Relaxed crystal structures

CrVO5 (P4/nmm), relaxed in r2SCAN+U:
{"group": "P4/nmm", "origin": 2, "cell": {"a": 6.404, "c": 4.492}, "sites": [["Cr", "2c", 0.25, 0.25, 0.6084], ["V", "2b", 0.75, 0.25, 0.5], ["O", "2c", 0.25, 0.25, 0.2651], ["O", "8i", 0.25, 0.5307, 0.7176]]}

Cr2VO6 (P-1), relaxed in r2SCAN+U:
{"group": "P-1", "cell": {"a": 7.611, "b": 5.025, "c": 5.917, "alpha": 89.54, "beta": 78.7, "gamma": 68.93}, "sites": [["Cr", "2i", 0.1761, 0.9966, 0.0801], ["Cr", "2i", 0.1594, 1.0139, 0.5869], ["V", "2i", 0.4038, 0.3621, 0.7677], ["O", "2i", 0.0109, 0.1887, 0.8635], ["O", "2i", 0.0189, 0.19, 0.3757], ["O", "2i", 0.3167, 0.7435, 0.788], ["O", "2i", 0.3392, 0.7817, 0.2981], ["O", "2i", 0.3251, 0.2458, 0.0156], ["O", "2i", 0.3177, 0.2479, 0.5671]]}

MnCrVO6 (P-1), relaxed in r2SCAN+U:
{"group": "P-1", "cell": {"a": 7.566, "b": 5.009, "c": 5.879, "alpha": 90.33, "beta": 78.95, "gamma": 69.41}, "sites": [["Cr", "2i", 0.1718, 0.9986, 0.0821], ["Mn", "2i", 0.1645, 0.9956, 0.5864], ["V", "2i", 0.4038, 0.3588, 0.7677], ["O", "2i", 0.0126, 0.194, 0.8632], ["O", "2i", 0.011, 0.1997, 0.3831], ["O", "2i", 0.3152, 0.7427, 0.7885], ["O", "2i", 0.3383, 0.78, 0.2978], ["O", "2i", 0.3277, 0.2466, 0.0168], ["O", "2i", 0.3182, 0.2348, 0.5664]]}

ScCrVO7 (P1), relaxed in r2SCAN+U:
{"group": "P1", "cell": {"a": 5.519, "b": 5.528, "c": 4.953, "alpha": 98.34, "beta": 99.34, "gamma": 96.46}, "sites": [["Sc", "1a", 0.685, 0.315, 0], ["V", "1a", 0.2516, 0.1568, 0.4049], ["Cr", "1a", 0.8584, 0.7642, 0.5828], ["O", "1a", 0.138, 0.8625, 0.5046], ["O", "1a", 0.3909, 0.3461, 0.6972], ["O", "1a", 0.007, 0.2704, 0.2503], ["O", "1a", 0.4525, 0.1151, 0.1868], ["O", "1a", 0.6731, 0.6327, 0.2966], ["O", "1a", 0.7446, 0.9996, 0.7224], ["O", "1a", 0.8925, 0.5713, 0.7978]]}

FeCrVO7 (P1), relaxed in r2SCAN+U:
{"group": "P1", "cell": {"a": 5.383, "b": 5.399, "c": 4.807, "alpha": 98.47, "beta": 99.97, "gamma": 95.94}, "sites": [["Fe", "1a", 0.685, 0.315, 0], ["V", "1a", 0.2561, 0.1593, 0.4044], ["Cr", "1a", 0.8549, 0.7588, 0.582], ["O", "1a", 0.1419, 0.8595, 0.5035], ["O", "1a", 0.3972, 0.3546, 0.7088], ["O", "1a", 1.0029, 0.2754, 0.243], ["O", "1a", 0.463, 0.116, 0.182], ["O", "1a", 0.6632, 0.6269, 0.2839], ["O", "1a", 0.7378, -0.0003, 0.7264], ["O", "1a", 0.8932, 0.5587, 0.801]]}

LiFeCrVO7 (P1), relaxed in r2SCAN+U:
{"group": "P1", "cell": {"a": 5.339, "b": 5.238, "c": 4.893, "alpha": 97.39, "beta": 98.59, "gamma": 103.49}, "sites": [["Fe", "1a", 0.685, 0.315, 0], ["V", "1a", 0.2307, 0.1958, 0.4247], ["Cr", "1a", 0.7686, 0.7319, 0.6086], ["O", "1a", 0.0959, 0.9249, 0.572], ["O", "1a", 0.4381, 0.4407, 0.6985], ["O", "1a", 0.9852, 0.3073, 0.2773], ["O", "1a", 0.3964, 0.1052, 0.1734], ["O", "1a", 0.6412, 0.6288, 0.276], ["O", "1a", 0.6511, 0.9752, 0.7699], ["O", "1a", 0.9252, 0.5719, 0.8395], ["Li", "1a", 0.3058, 0.7622, 0.8819]]}

LiGaCrVO7 (P1), relaxed in r2SCAN+U:
{"group": "P1", "cell": {"a": 5.286, "b": 5.194, "c": 4.849, "alpha": 97.17, "beta": 98.75, "gamma": 103.05}, "sites": [["Ga", "1a", 0.685, 0.315, 0], ["V", "1a", 0.2329, 0.1866, 0.4195], ["Cr", "1a", 0.7729, 0.7287, 0.6053], ["O", "1a", 0.103, 0.9078, 0.5625], ["O", "1a", 0.4368, 0.43, 0.6985], ["O", "1a", 0.9789, 0.2945, 0.2777], ["O", "1a", 0.4035, 0.1044, 0.1639], ["O", "1a", 0.6386, 0.6227, 0.2691], ["O", "1a", 0.6571, 0.9748, 0.7667], ["O", "1a", 0.9274, 0.5661, 0.8451], ["Li", "1a", 0.3106, 0.7513, 0.8866]]}

LiAlCrVO7 (P1), relaxed in r2SCAN+U:
{"group": "P1", "cell": {"a": 5.215, "b": 5.094, "c": 4.77, "alpha": 97.11, "beta": 99.64, "gamma": 101.79}, "sites": [["Al", "1a", 0.685, 0.315, 0], ["V", "1a", 0.2365, 0.1769, 0.4161], ["Cr", "1a", 0.7825, 0.7278, 0.6034], ["O", "1a", 0.1149, 0.8862, 0.5533], ["O", "1a", 0.4377, 0.4193, 0.7045], ["O", "1a", 0.9698, 0.2806, 0.2743], ["O", "1a", 0.4113, 0.1064, 0.156], ["O", "1a", 0.6383, 0.6144, 0.2609], ["O", "1a", 0.6736, 0.9854, 0.7657], ["O", "1a", 0.9278, 0.5578, 0.8549], ["Li", "1a", 0.3167, 0.7383, 0.9006]]}

LiCr2VO7 (P1), relaxed in r2SCAN+U:
{"group": "P1", "cell": {"a": 5.359, "b": 5.166, "c": 4.789, "alpha": 97.17, "beta": 100.45, "gamma": 100.12}, "sites": [["Cr", "1a", 0.685, 0.315, 0], ["V", "1a", 0.2422, 0.1654, 0.4186], ["Cr", "1a", 0.8062, 0.745, 0.5936], ["O", "1a", 0.1276, 0.8722, 0.5538], ["O", "1a", 0.4145, 0.4031, 0.7067], ["O", "1a", 0.9772, 0.2661, 0.2745], ["O", "1a", 0.4143, 0.0932, 0.1637], ["O", "1a", 0.6411, 0.614, 0.2601], ["O", "1a", 0.6786, 0.9841, 0.7456], ["O", "1a", 0.9211, 0.556, 0.8432], ["Li", "1a", 0.3124, 0.7224, 0.9046]]}

Cr2VO7 (P1), relaxed in r2SCAN+U:
{"group": "P1", "cell": {"a": 5.32, "b": 5.316, "c": 4.747, "alpha": 99.43, "beta": 99.26, "gamma": 95.46}, "sites": [["Cr", "1a", 0.685, 0.315, 0], ["V", "1a", 0.2533, 0.1582, 0.4123], ["Cr", "1a", 0.848, 0.7536, 0.5843], ["O", "1a", 0.1385, 0.8498, 0.5065], ["O", "1a", 0.3853, 0.3557, 0.7263], ["O", "1a", 0.9951, 0.2727, 0.2548], ["O", "1a", 0.4666, 0.1178, 0.188], ["O", "1a", 0.654, 0.6217, 0.2813], ["O", "1a", 0.7298, 0.0043, 0.7302], ["O", "1a", 0.883, 0.5514, 0.8058]]}

Cr2VO7 (P-1), relaxed in r2SCAN+U:
{"group": "P-1", "cell": {"a": 5.445, "b": 6.594, "c": 7.611, "alpha": 94.55, "beta": 89.9, "gamma": 101.3}, "sites": [["Cr", "2i", 0.8309, 0.3153, 0.4015], ["V", "2i", 0.3086, 0.2329, 0.6716], ["Cr", "2i", 0.3022, 0.2162, 0.1216], ["O", "2i", 0.1019, 0.3741, 0.5814], ["O", "2i", 0.083, 0.3223, 0.216], ["O", "2i", 0.5884, 0.31, 0.586], ["O", "2i", 0.7923, 0.0167, 0.3852], ["O", "2i", 0.571, 0.3082, 0.2258], ["O", "2i", 0.3296, 0.2785, 0.9058], ["O", "2i", 0.2344, 0.9748, 0.131]]}

Cr2VO7 (P21), relaxed in r2SCAN+U:
{"group": "P2_1", "cell": {"a": 5.031, "b": 8.075, "c": 7.586, "beta": 103.76}, "sites": [["Cr", "2a", 0.2226, 0.25, 0.2394], ["V", "2a", 0.7688, 0.4959, 0.3856], ["Cr", "2a", 0.6097, 0.0692, 0.9995], ["O", "2a", 0.4085, 0.0664, 0.1395], ["O", "2a", 0.8691, 0.1911, 0.0734], ["O", "2a", 0.7097, 0.8819, 0.9719], ["O", "2a", 0.4312, 0.1318, 0.7913], ["O", "2a", 0.0534, 0.4381, 0.3222], ["O", "2a", 0.5668, 0.3316, 0.3871], ["O", "2a", 0.1529, 0.107, 0.4214]]}

FeCrVO7 (C2/m), relaxed in r2SCAN+U:
{"group": "C2/m", "cell": {"a": 10.427, "b": 8.499, "c": 7.617, "beta": 121.49}, "sites": [["Fe", "4g", 0, 0.1837, 0], ["Cr", "4i", 0.2049, 0, 0.452], ["V", "4i", 0.2631, 0, 0.924], ["O", "4i", 0.1248, 0, 0.9883], ["O", "4i", 0.1686, 0, 0.6516], ["O", "4i", 0.3786, 0, 0.5465], ["O", "8j", 0.1292, 0.3399, 0.986], ["O", "8j", 0.1305, 0.1571, 0.307]]}
